Relaxed structures from a DFT study of a Si dangling bond (backed by two Ge and one Si) near the interface of HfO2/SiO2 on Si0.75Ge0.25(001) strained to Si

They can include metastable forms and reference structures, such as a clean host or a free molecule. Learned potentials proposed many of the starting structures, and made any amorphous part.

A reaction's end (Ge22H5Hf33O130Si100, charge +1), relaxed in r2SCAN:
290
Lattice="10.8885 0 0 0 10.8885 0 1.0626 -0.3853 38.1647" pbc="T T T"
O 2.809 2.814 0.106
O 8.309 8.171 0.139
Si 4.035 3.89 0.202
Si 9.488 9.295 0.183
Si 1.559 1.8 0.336
Si 2.012 7.08 0.271
Si 4.029 9.46 0.255
Si 9.185 3.36 0.353
Si 7.138 7.091 0.39
Si 7.441 1.73 0.467
H 8.628 4.821 0.463
Ge 2.793 0.104 1.543
Si 0.265 8.173 1.476
Si 8.531 0.053 1.641
Si 5.657 2.776 1.579
Si 3.089 5.543 1.626
Ge 5.54 8.274 1.633
Ge 0.058 2.807 1.826
Ge 8.17 5.617 1.939
Si 4.289 1.387 2.94
Ge 1.585 4.267 3.01
Si 9.884 6.865 3.006
Si 1.529 9.538 2.974
Ge 7.025 9.64 2.98
Si 6.914 4.028 3.139
Si 4.347 6.831 3.106
Si 9.768 1.299 3.19
Si 5.615 0.063 4.383
Ge 2.936 2.755 4.361
Si 2.923 8.215 4.375
Ge 8.395 8.188 4.373
Si 0.268 -0.037 4.477
Si 8.365 2.707 4.457
Si 0.226 5.528 4.468
Si 5.667 5.486 4.5
Si 1.594 1.382 5.809
Si 6.973 1.379 5.775
Si 4.269 4.121 5.784
Si 9.742 4.113 5.794
Si 7.048 6.833 5.834
Si 1.585 6.881 5.778
Si 9.754 9.541 5.794
Si 4.292 9.563 5.776
Ge 8.359 0.017 7.153
Si 2.972 0.057 7.173
Si 0.218 2.744 7.168
Ge 5.614 2.737 7.158
Ge 2.922 5.498 7.171
Si 8.416 5.484 7.186
Si 5.661 8.205 7.171
Ge 11.077 8.165 7.189
Si 9.743 1.386 8.539
Si 4.296 1.384 8.596
Si 1.554 4.117 8.554
Ge 7.003 4.134 8.555
Si 4.325 6.834 8.56
Si 9.73 6.811 8.612
Si 7.014 9.543 8.572
Ge 1.577 9.586 8.557
Si 5.694 0.038 9.94
Si 11.041 0.016 9.924
Si 2.952 2.804 9.912
Ge 8.362 2.711 9.962
Si 5.638 5.482 9.96
Si 11.102 5.456 9.957
Ge 2.967 8.188 9.967
Si 8.365 8.193 9.956
Si 1.557 1.409 11.146
Si 9.707 4.124 11.297
Si 1.565 6.814 11.336
Si 6.991 6.84 11.304
Si 4.378 9.573 11.299
Si 7.004 1.35 11.406
Si 4.313 4.123 11.369
Si 9.699 9.553 11.364
Ge 2.962 0.116 12.519
Ge 11.058 2.667 12.559
Si 2.978 5.541 12.714
Ge 8.338 5.482 12.709
Si 11.098 8.186 12.691
Si 8.336 -0.018 12.809
Si 5.663 2.737 12.773
Ge 5.685 8.2 12.762
Ge 1.564 4.08 13.897
Si 1.649 9.601 13.881
Si 4.289 1.336 14.089
Si 9.769 1.323 14.075
Si 9.747 6.855 14.092
Si 6.986 4.106 14.173
Si 4.237 6.917 14.196
Ge 7.035 9.531 14.365
Si 2.64 2.507 15.243
Si 10.921 5.217 15.25
Si 0.544 0.175 15.309
Si 8.711 2.968 15.336
Si 3.256 8.772 15.365
Si 5.052 10.423 15.416
Si 5.835 5.759 15.461
Si 8.253 7.837 15.64
O 1.568 1.376 15.742
O 9.818 4.103 15.804
O 7.061 6.754 15.884
H 0.805 5.826 16.352
O 3.063 3.308 16.585
O 8.173 2.187 16.664
O 11.182 10.238 16.706
H 5.293 -0.031 16.822
O 2.464 8.641 16.825
O 5.109 5.412 16.876
O 8.896 8.074 17.132
Si 1.267 9.356 17.687
O 6.467 3.544 18.034
Si 2.588 3.377 18.133
Si 7.851 2.71 18.166
O 1.062 3.969 18.233
O 10.028 5.901 18.158
Si 5.31 4.647 18.281
Si 9.782 7.489 18.373
O 11.213 8.243 18.384
O 2.68 1.896 18.744
O 9.219 3.461 18.652
O 3.822 4.218 18.798
Si 10.496 4.482 18.813
O 1.96 10.261 18.832
O 7.438 1.495 19.123
O 5.951 5.567 19.448
Si 2.061 0.75 19.685
O 8.996 7.725 19.797
O 0.558 1.267 20.044
O 6.658 10.061 20.137
Si 7.523 0.536 20.41
O 10.722 4.728 20.382
O 9.12 0.247 20.591
O 2.923 0.557 21.031
Si 6.382 5.176 20.964
Si 10.382 1.02 21.21
O 7.826 4.517 21.233
Si 9.188 7.978 21.393
Hf 5.991 8.788 21.468
O 5.278 4.142 21.588
O 6.377 6.647 21.669
O 10.359 8.942 21.745
O 7.067 1.2 21.802
O 3.245 5.74 21.82
Hf 9.709 4.45 21.989
O 4.143 8.214 22.047
O 10.022 2.403 22.055
O 9.315 6.567 22.244
O 7.847 8.56 22.216
O 2.845 3.124 22.32
Si 3.882 4.347 22.346
O 1.543 7.681 22.306
O 11.039 0.267 22.49
Si 3.005 7.167 22.528
O 5.384 10.262 22.733
Hf 3.141 1.017 22.943
O 11.285 4.799 23.303
Hf 0.688 9.218 23.281
O 2.578 9.94 23.447
Hf 7.571 6.62 23.493
Hf 6.571 0.833 23.69
O 4.894 1.94 23.741
O 1.584 1.797 23.891
O 3.833 4.58 24.005
O 6.461 4.989 23.978
Hf 10.427 1.523 24.109
O 8.851 4.845 24.107
O 8.4 1.964 24.163
O 3.336 7.186 24.204
O 5.87 7.595 24.202
Hf 1.839 3.811 24.327
Hf 4.431 9.174 24.281
O 11.454 7.811 24.816
Hf 10.422 6.015 24.887
O 8.721 7.434 24.945
O 10.629 10.586 24.889
O 6.212 10.127 25.047
Hf 5.029 5.903 25.14
O 3.708 0.318 25.218
Hf 7.496 3.587 25.168
O 10.99 3.055 25.413
O 1.37 5.461 25.624
O 6.572 1.651 25.703
Hf 4.532 2.181 25.875
O 2.707 2.994 26.056
O 5.58 3.992 26.09
Hf 2.146 7.297 26.163
O 3.706 8.752 26.185
O 6.69 6.251 26.481
O 3.749 6.001 26.667
O 8.597 9.748 26.678
O 9.78 5.972 26.763
Hf 6.814 -0.267 26.908
Hf 8.289 7.564 26.937
Hf 10.515 10.402 26.94
O 1.447 0.756 27.011
O 1.27 9.099 27.025
O 7.986 3.732 27.064
Hf 3.013 10.454 27.056
O 9.916 1.433 27.191
Hf 0.927 2.696 27.304
O 4.679 0.873 27.513
O 6.49 8.793 27.713
Hf 6.497 4.892 28.042
O 1.926 6.876 28.227
O 9.963 7.919 28.179
O 7.255 1.108 28.348
O 10.38 3.889 28.361
Hf 8.865 2.473 28.53
O 2.228 3.764 28.48
O 4.89 3.643 28.611
Hf 3.364 5.447 28.645
O 8.013 6.143 28.703
Hf 9.945 5.832 28.898
O 5.209 6.363 29.003
O 2.762 9.689 29.02
O 10.609 10.31 29.03
Hf 0.823 8.489 29.127
Hf 5.583 1.855 29.35
O 0.911 1.841 29.514
Hf 5.756 8.298 29.537
O 7.283 3.443 29.56
O 5.395 10.451 29.814
O 3.718 1.479 30.064
O 11.053 6.917 30.277
O 9.26 1.855 30.434
Hf 2.345 2.942 30.355
O 2.892 5.089 30.541
O 7.366 8.154 30.526
Hf 10.886 0.465 30.736
Hf 3.594 10.331 30.669
O 9.519 4.641 30.893
O 4.396 8.437 31.047
O 0.917 9.339 31.041
O 5.839 2.479 31.395
Hf 7.911 3.216 31.541
O 1.934 0.832 31.773
O 1.038 3.664 31.811
Si 10.559 4.482 32.107
Si 7.697 8.377 32.089
O 3.485 3.355 32.233
O 7.075 4.902 32.249
Hf 11.151 7.842 32.278
O 9.868 0.064 32.434
O 2.38 7.185 32.418
O 9.16 7.829 32.371
O 7.441 9.93 32.439
Hf 2.493 5.157 32.605
Si 4.818 2.576 32.663
O 7.795 1.686 32.799
O 11.215 5.788 32.784
O 6.498 7.566 32.928
O 3.213 9.81 32.857
Si 8.389 0.216 33.057
Si 2.744 0.444 33.148
O 4.252 1.1 33.065
O 4.72 5.916 33.108
Hf 4.049 7.923 33.099
O 9.733 3.57 33.214
Si 6.368 5.913 33.255
O 5.43 3.303 33.997
O 11.196 8.684 34.087
O 1.933 0.732 34.486
O 2.425 5.165 34.58
O 8.232 0.012 34.684
O 7.177 5.81 34.682
Si 9.964 3.395 34.857
O 3.41 7.588 34.974
O 11.504 2.858 35.171
O 8.801 2.442 35.432
O 9.263 7.426 35.424
O 3.479 2.519 35.498
Si 5.103 2.779 35.513
O 9.62 4.854 35.462
Si 10.761 8.107 35.513
Si 1.947 1.942 35.567
Si 8.486 6.021 35.624
Si 2.438 6.424 35.585
Si 7.785 1.19 35.685
O 6.18 1.548 35.668
O 11.823 6.955 35.913
O 5.437 3.779 36.769
O 10.813 9.204 36.756
O 1.816 1.301 37.061
O 2.862 5.854 37.064
O 8.08 0.691 37.196
H 10.858 3.304 37.224
O 7.887 5.955 37.151
H 5.762 9.641 37.223
O 4.011 7.945 37.952

A reaction's end (Ge22H5Hf33O130Si100, charge +1), relaxed in r2SCAN:
290
Lattice="10.8885 0 0 0 10.8885 0 1.0626 -0.3853 38.1647" pbc="T T T"
O 2.89 2.763 0.09
O 8.349 8.11 0.149
Si 4.084 3.876 0.207
Si 9.502 9.258 0.181
Si 1.698 1.69 0.302
Si 8.911 3.654 0.339
Si 2.018 7.062 0.268
Si 4.127 9.357 0.251
Si 7.243 6.954 0.406
Si 7.452 1.756 0.465
H 10.395 3.26 0.609
Ge 2.904 0.015 1.539
Si 0.276 8.148 1.485
Si 8.525 0.043 1.605
Si 5.685 2.788 1.616
Si 3.117 5.531 1.615
Ge 5.627 8.164 1.623
Ge 8.323 5.395 1.808
Ge 0.333 2.611 1.97
Si 4.319 1.379 2.944
Si 9.858 6.811 2.972
Si 1.536 9.532 2.963
Ge 7.035 9.617 2.967
Ge 1.647 4.29 3.051
Si 4.353 6.826 3.115
Si 9.703 1.295 3.186
Si 6.907 4.094 3.164
Ge 8.422 8.167 4.349
Si 5.633 0.045 4.38
Ge 2.97 2.729 4.389
Si 2.923 8.216 4.375
Si 0.269 -0.027 4.458
Si 8.336 2.74 4.46
Si 0.22 5.531 4.466
Si 5.65 5.49 4.53
Si 1.591 1.376 5.813
Si 6.984 1.368 5.774
Si 4.277 4.122 5.814
Si 9.751 4.107 5.796
Si 7.056 6.842 5.83
Si 1.59 6.875 5.777
Si 9.754 9.533 5.776
Si 4.298 9.558 5.775
Si 2.975 0.049 7.172
Ge 8.37 0.008 7.151
Si 0.22 2.741 7.174
Ge 5.627 2.725 7.165
Ge 2.916 5.493 7.183
Si 8.42 5.486 7.181
Si 5.669 8.204 7.173
Ge 11.084 8.167 7.181
Si 9.747 1.378 8.54
Si 4.298 1.38 8.597
Si 1.551 4.114 8.563
Ge 7.014 4.132 8.556
Si 4.331 6.831 8.56
Si 9.733 6.814 8.607
Si 7.018 9.543 8.573
Ge 1.582 9.579 8.558
Si 5.697 0.036 9.941
Si 11.046 0.011 9.926
Si 2.955 2.802 9.914
Ge 8.368 2.707 9.963
Si 5.643 5.477 9.959
Si 11.1 5.457 9.959
Ge 2.973 8.183 9.969
Si 8.368 8.191 9.955
Si 1.56 1.405 11.148
Si 9.709 4.122 11.299
Si 1.568 6.812 11.337
Si 6.994 6.837 11.304
Si 4.382 9.57 11.301
Si 7.006 1.349 11.407
Si 4.317 4.12 11.37
Si 9.702 9.55 11.365
Ge 2.965 0.113 12.521
Ge 11.061 2.666 12.56
Si 2.981 5.539 12.714
Ge 8.339 5.48 12.71
Si 11.101 8.184 12.692
Si 8.339 -0.02 12.809
Si 5.666 2.736 12.775
Ge 5.688 8.197 12.762
Ge 1.567 4.078 13.898
Si 1.651 9.6 13.883
Si 4.292 1.335 14.092
Si 9.77 1.323 14.076
Si 9.749 6.853 14.093
Si 6.987 4.105 14.175
Si 4.239 6.916 14.196
Ge 7.037 9.529 14.364
Si 2.641 2.505 15.245
Si 0.545 0.175 15.309
Si 8.712 2.968 15.336
Si 10.923 5.215 15.251
Si 3.257 8.771 15.367
Si 5.055 10.42 15.418
Si 5.836 5.759 15.461
Si 8.254 7.836 15.64
O 1.569 1.375 15.743
O 9.82 4.101 15.805
O 7.063 6.753 15.886
H 0.807 5.824 16.352
O 3.062 3.309 16.586
O 8.173 2.188 16.665
O 11.182 10.237 16.706
H 5.297 -0.035 16.823
O 2.465 8.642 16.827
O 5.107 5.413 16.875
O 8.897 8.076 17.131
Si 1.267 9.357 17.688
O 6.465 3.548 18.033
Si 2.586 3.379 18.133
Si 7.849 2.713 18.166
O 1.06 3.971 18.234
O 10.026 5.903 18.156
Si 5.308 4.65 18.28
Si 9.781 7.491 18.373
O 11.213 8.243 18.385
O 2.678 1.898 18.745
O 9.216 3.464 18.653
O 3.82 4.22 18.798
Si 10.494 4.484 18.813
O 1.957 10.263 18.833
O 7.434 1.499 19.122
O 5.948 5.571 19.447
Si 2.057 0.753 19.685
O 8.994 7.727 19.796
O 11.442 1.271 20.043
O 6.653 10.066 20.136
Si 7.518 0.54 20.41
O 10.718 4.733 20.382
O 9.115 0.252 20.59
O 2.918 0.562 21.033
Si 6.376 5.182 20.964
Si 10.377 1.026 21.209
O 7.82 4.524 21.235
Si 9.184 7.984 21.391
Hf 5.985 8.794 21.468
O 5.271 4.148 21.587
O 6.37 6.653 21.668
O 10.353 8.949 21.744
O 7.062 1.205 21.801
O 3.238 5.747 21.818
Hf 9.703 4.456 21.989
O 4.136 8.221 22.044
O 10.017 2.409 22.054
O 9.31 6.573 22.244
O 7.842 8.565 22.214
O 2.838 3.131 22.319
Si 3.876 4.355 22.345
O 1.536 7.688 22.305
O 11.034 0.274 22.489
Si 2.999 7.174 22.526
O 5.378 10.269 22.731
Hf 3.134 1.024 22.943
O 11.278 4.806 23.302
Hf 0.681 9.225 23.279
O 2.572 9.947 23.447
Hf 7.565 6.626 23.491
Hf 6.564 0.84 23.689
O 4.888 1.948 23.74
O 1.577 1.805 23.891
O 3.826 4.588 24.004
O 6.455 4.996 23.978
Hf 10.42 1.531 24.108
O 8.845 4.852 24.107
O 8.393 1.972 24.162
O 3.329 7.195 24.202
O 5.864 7.603 24.2
Hf 1.832 3.819 24.326
Hf 4.424 9.182 24.28
O 11.446 7.819 24.815
Hf 10.414 6.023 24.886
O 8.713 7.441 24.945
O 10.62 10.594 24.888
O 6.205 10.136 25.045
Hf 5.022 5.912 25.139
O 3.701 0.327 25.216
Hf 7.489 3.595 25.168
O 10.982 3.063 25.411
O 1.362 5.469 25.623
O 6.565 1.659 25.703
Hf 4.525 2.189 25.874
O 2.7 3.001 26.055
O 5.572 4.001 26.091
Hf 2.138 7.307 26.16
O 3.698 8.761 26.184
O 6.681 6.26 26.482
O 3.741 6.012 26.664
O 8.588 9.755 26.677
O 9.771 5.98 26.762
Hf 6.806 -0.258 26.907
Hf 8.28 7.572 26.936
Hf 10.506 10.409 26.938
O 1.438 0.764 27.008
O 1.262 9.108 27.023
O 7.977 3.741 27.065
Hf 3.005 10.463 27.055
O 9.907 1.44 27.189
Hf 0.919 2.704 27.302
O 4.67 0.883 27.513
O 6.477 8.805 27.714
Hf 6.488 4.901 28.044
O 1.919 6.887 28.224
O 9.956 7.928 28.176
O 7.246 1.115 28.349
O 10.371 3.896 28.36
Hf 8.856 2.479 28.529
O 2.219 3.778 28.473
O 4.881 3.653 28.615
Hf 3.357 5.46 28.64
O 8.005 6.151 28.704
Hf 9.937 5.839 28.895
O 5.201 6.376 29.003
O 2.753 9.7 29.02
O 10.602 10.319 29.029
Hf 0.816 8.498 29.125
Hf 5.574 1.861 29.352
O 0.908 1.849 29.512
Hf 5.742 8.315 29.538
O 7.274 3.45 29.561
O 5.381 10.463 29.819
O 3.709 1.486 30.065
Hf 2.343 2.955 30.345
O 11.045 6.924 30.273
O 9.253 1.861 30.43
O 2.887 5.104 30.535
O 7.357 8.18 30.52
Hf 10.879 0.475 30.735
Hf 3.576 10.341 30.675
O 9.511 4.643 30.894
O 0.91 9.345 31.04
O 4.38 8.451 31.051
O 5.832 2.484 31.397
Hf 7.905 3.221 31.54
O 1.924 0.839 31.779
O 1.042 3.675 31.798
Si 10.559 4.479 32.099
Si 7.685 8.387 32.086
O 3.482 3.368 32.225
O 7.068 4.905 32.258
Hf 11.138 7.845 32.275
O 9.86 0.071 32.431
O 2.366 7.197 32.417
O 9.146 7.831 32.366
O 7.433 9.936 32.455
Hf 2.49 5.169 32.597
Si 4.81 2.587 32.665
O 7.784 1.691 32.797
O 11.206 5.79 32.776
O 6.478 7.574 32.911
O 3.2 9.825 32.874
Si 8.384 0.225 33.06
O 4.239 1.116 33.075
O 4.701 5.926 33.096
Hf 4.031 7.936 33.104
Si 2.731 0.461 33.159
O 9.759 3.529 33.195
Si 6.349 5.924 33.247
O 5.416 3.317 34
O 11.185 8.69 34.083
O 1.919 0.767 34.495
O 2.406 5.16 34.573
O 8.238 0.036 34.69
O 7.139 5.841 34.684
Si 9.955 3.403 34.846
O 3.388 7.583 34.975
O 11.476 2.864 35.255
O 9.611 4.899 35.347
O 8.768 2.484 35.428
O 9.235 7.456 35.416
O 3.469 2.543 35.518
Si 5.097 2.794 35.518
Si 10.744 8.11 35.505
Si 1.939 1.958 35.598
Si 8.471 6.04 35.596
Si 2.414 6.417 35.581
Si 7.773 1.214 35.683
O 6.164 1.552 35.662
O 11.796 6.945 35.899
O 5.457 3.79 36.771
O 10.809 9.196 36.757
O 1.847 1.293 37.093
O 2.835 5.845 37.06
O 7.922 5.913 37.131
O 8.073 0.727 37.197
H 10.352 3.855 37.212
H 5.834 9.564 37.216
O 4.05 7.901 37.948

A reaction's end (Ge22H5Hf33O130Si100, charge +1), relaxed in HSE06:
290
Lattice="10.8885 0 0 0 10.8885 0 1.0626 -0.3853 38.1647" pbc="T T T"
O 2.81 2.801 0.133
Si 4.031 3.877 0.218
O 8.32 8.156 0.167
Si 9.49 9.286 0.196
Si 2.014 7.081 0.276
Si 4.028 9.456 0.267
Si 1.561 1.788 0.351
Si 9.172 3.353 0.394
Si 7.14 7.087 0.403
Si 7.431 1.725 0.489
H 8.652 4.834 0.468
Si 0.269 8.166 1.486
Si 8.53 0.044 1.648
Ge 2.793 0.095 1.56
Si 5.649 2.765 1.597
Si 3.088 5.539 1.628
Ge 5.538 8.267 1.643
Ge 0.06 2.795 1.845
Ge 8.172 5.603 1.947
Si 4.289 1.376 2.955
Ge 1.589 4.263 3.016
Si 9.89 6.854 3.011
Si 1.53 9.526 2.986
Ge 7.027 9.632 2.988
Si 6.914 4.012 3.148
Si 4.35 6.818 3.112
Si 9.768 1.282 3.2
Si 5.616 0.053 4.39
Ge 2.935 2.747 4.366
Si 2.927 8.205 4.379
Ge 8.399 8.177 4.374
Si 8.368 2.695 4.461
Si 0.226 5.518 4.473
Si 5.671 5.475 4.504
Si 0.271 10.839 4.486
Si 1.594 1.374 5.812
Si 6.973 1.371 5.776
Si 4.27 4.115 5.785
Si 9.743 4.103 5.796
Si 7.05 6.824 5.835
Si 1.586 6.874 5.778
Si 9.753 9.531 5.796
Si 4.293 9.554 5.779
Ge 8.36 0.01 7.152
Si 2.974 0.05 7.171
Si 0.218 2.737 7.168
Ge 5.614 2.73 7.157
Ge 2.923 5.492 7.169
Si 8.419 5.476 7.184
Si 5.663 8.197 7.169
Ge 11.078 8.156 7.189
Si 9.744 1.379 8.535
Si 4.296 1.376 8.594
Si 1.554 4.11 8.55
Ge 7.005 4.127 8.553
Si 4.328 6.827 8.555
Si 9.731 6.803 8.61
Si 7.014 9.535 8.568
Ge 1.578 9.58 8.553
Si 5.695 0.031 9.933
Si 11.04 0.01 9.918
Si 2.953 2.799 9.905
Si 8.366 8.187 9.948
Ge 8.363 2.704 9.958
Si 11.105 5.449 9.951
Si 5.638 5.476 9.952
Ge 2.97 8.182 9.962
Si 1.556 1.404 11.133
Si 9.709 4.12 11.287
Si 1.566 6.809 11.328
Si 6.989 6.836 11.29
Si 4.382 9.568 11.292
Si 7.003 1.343 11.399
Si 4.313 4.118 11.359
Si 9.699 9.548 11.354
Ge 2.963 0.113 12.505
Ge 11.057 2.66 12.547
Si 2.983 5.541 12.702
Ge 8.337 5.48 12.692
Si 11.098 8.181 12.677
Si 8.338 -0.025 12.797
Si 5.661 2.733 12.76
Ge 5.688 8.194 12.752
Ge 1.567 4.078 13.878
Si 1.65 9.595 13.864
Si 4.289 1.334 14.076
Si 9.767 1.317 14.062
Si 9.744 6.854 14.075
Si 6.984 4.105 14.152
Si 4.241 6.914 14.186
Ge 7.038 9.523 14.351
Si 2.638 2.503 15.227
Si 10.914 5.211 15.225
Si 0.547 0.172 15.287
Si 8.704 2.965 15.314
Si 3.259 8.771 15.344
Si 5.843 5.755 15.447
Si 5.054 10.417 15.393
Si 8.256 7.832 15.63
O 1.566 1.373 15.709
O 9.809 4.1 15.766
O 7.066 6.749 15.866
H 0.786 5.814 16.336
O 8.164 2.195 16.645
O 3.05 3.3 16.572
O 11.194 10.24 16.686
H 5.294 -0.041 16.799
O 2.475 8.65 16.806
O 5.127 5.398 16.862
O 8.9 8.068 17.119
Si 1.278 9.362 17.667
O 6.463 3.53 18.04
Si 2.581 3.381 18.119
Si 7.854 2.71 18.15
O 1.062 3.981 18.226
O 10.042 5.912 18.156
Si 5.312 4.639 18.27
Si 9.793 7.497 18.361
O 11.222 8.251 18.36
O 9.217 3.475 18.622
O 2.663 1.905 18.737
O 3.821 4.216 18.775
Si 10.496 4.487 18.803
O 1.964 10.267 18.814
O 7.464 1.49 19.107
O 5.946 5.557 19.441
Si 2.054 0.752 19.672
O 9.019 7.741 19.788
O 11.436 1.25 20.037
O 6.654 10.068 20.123
Si 7.521 0.538 20.4
O 10.704 4.713 20.374
O 9.113 0.244 20.601
O 2.916 0.571 21.016
Si 6.37 5.177 20.961
Si 10.378 1.016 21.208
O 7.809 4.522 21.244
Si 9.187 7.976 21.387
Hf 5.986 8.788 21.448
O 5.261 4.154 21.588
O 6.361 6.649 21.659
O 7.055 1.202 21.786
O 3.233 5.753 21.828
O 10.345 8.936 21.777
Hf 9.697 4.45 21.985
O 4.145 8.22 22.046
O 10.021 2.4 22.05
O 9.303 6.562 22.228
O 7.837 8.546 22.194
O 2.838 3.141 22.325
Si 3.872 4.363 22.35
O 1.548 7.702 22.307
O 11.037 0.27 22.488
Si 3.005 7.182 22.531
O 5.406 10.247 22.73
Hf 3.122 1.029 22.927
O 11.263 4.796 23.306
Hf 0.691 9.229 23.287
O 2.587 9.954 23.44
Hf 7.56 6.622 23.482
Hf 6.566 0.838 23.676
O 4.876 1.924 23.729
O 1.573 1.813 23.878
O 3.828 4.59 24.005
O 6.455 4.996 23.986
Hf 10.424 1.535 24.1
O 8.84 4.853 24.101
O 8.393 1.974 24.158
O 3.335 7.2 24.204
O 5.867 7.594 24.208
Hf 1.831 3.822 24.33
Hf 4.434 9.182 24.28
O 11.449 7.82 24.817
Hf 10.411 6.024 24.881
O 8.713 7.427 24.938
O 10.631 10.606 24.89
O 6.208 10.143 25.047
Hf 5.026 5.906 25.148
O 3.7 0.322 25.23
Hf 7.487 3.596 25.172
O 10.99 3.054 25.414
O 1.36 5.473 25.612
O 6.56 1.665 25.682
Hf 4.522 2.178 25.86
O 2.699 2.998 26.049
O 5.572 3.997 26.095
Hf 2.142 7.305 26.164
O 3.695 8.762 26.181
O 6.683 6.256 26.489
O 3.739 6.012 26.669
O 8.601 9.752 26.674
O 9.773 5.982 26.76
Hf 6.821 -0.259 26.904
Hf 8.288 7.565 26.934
Hf 10.518 10.417 26.94
O 1.446 0.761 27.021
O 1.268 9.108 27.03
O 7.971 3.737 27.071
Hf 3.01 10.459 27.064
O 9.919 1.443 27.203
Hf 0.923 2.699 27.307
O 4.676 0.893 27.51
O 6.499 8.81 27.719
Hf 6.495 4.902 28.05
O 1.92 6.88 28.224
O 9.963 7.914 28.179
O 7.246 1.122 28.339
O 10.373 3.896 28.361
Hf 8.858 2.482 28.534
O 2.226 3.766 28.481
O 4.891 3.665 28.632
Hf 3.361 5.452 28.646
O 8.013 6.151 28.702
Hf 9.945 5.843 28.893
O 5.199 6.381 29.004
O 2.762 9.692 29.028
O 10.609 10.31 29.026
Hf 0.82 8.494 29.126
Hf 5.578 1.863 29.349
O 0.908 1.848 29.529
Hf 5.758 8.313 29.541
O 7.28 3.445 29.569
O 5.388 10.46 29.805
O 3.719 1.487 30.069
O 11.048 6.922 30.276
O 9.248 1.85 30.43
Hf 2.344 2.95 30.358
O 2.879 5.088 30.538
O 7.363 8.176 30.537
Hf 10.879 0.465 30.735
Hf 3.595 10.342 30.675
O 9.525 4.623 30.919
O 0.9 9.339 31.039
O 4.408 8.458 31.059
O 5.844 2.472 31.406
Hf 7.912 3.215 31.548
O 1.934 0.823 31.776
O 1.051 3.666 31.826
Si 10.57 4.474 32.125
Si 7.704 8.386 32.096
O 3.498 3.369 32.226
O 7.08 4.897 32.272
Hf 11.152 7.841 32.28
O 9.871 0.072 32.437
O 2.391 7.19 32.421
O 9.165 7.836 32.368
O 7.451 9.935 32.461
Hf 2.5 5.165 32.607
Si 4.817 2.578 32.667
O 7.81 1.691 32.808
O 11.228 5.789 32.778
O 6.512 7.569 32.934
O 3.218 9.818 32.864
Si 8.4 0.223 33.069
O 4.241 1.107 33.064
O 4.736 5.932 33.119
Hf 4.057 7.929 33.106
Si 2.74 0.447 33.153
O 9.762 3.571 33.246
Si 6.381 5.921 33.266
O 5.419 3.293 34.009
O 11.188 8.674 34.095
O 1.93 0.742 34.487
O 2.432 5.182 34.58
O 8.246 0.021 34.695
O 7.187 5.821 34.694
Si 9.979 3.394 34.885
O 3.421 7.597 34.979
O 11.514 2.858 35.214
O 8.817 2.439 35.45
O 9.274 7.418 35.443
O 3.485 2.502 35.518
Si 5.106 2.766 35.524
O 9.618 4.848 35.488
Si 10.767 8.104 35.524
Si 1.954 1.931 35.587
Si 8.491 6.02 35.641
Si 2.451 6.435 35.588
Si 7.797 1.194 35.697
O 6.194 1.547 35.67
O 11.839 6.964 35.92
O 5.437 3.756 36.787
O 10.812 9.193 36.772
O 1.83 1.28 37.074
O 2.87 5.864 37.066
O 8.081 0.703 37.211
O 7.887 5.96 37.163
H 5.763 9.639 37.238
H 10.834 3.276 37.255
O 4.008 7.948 37.968
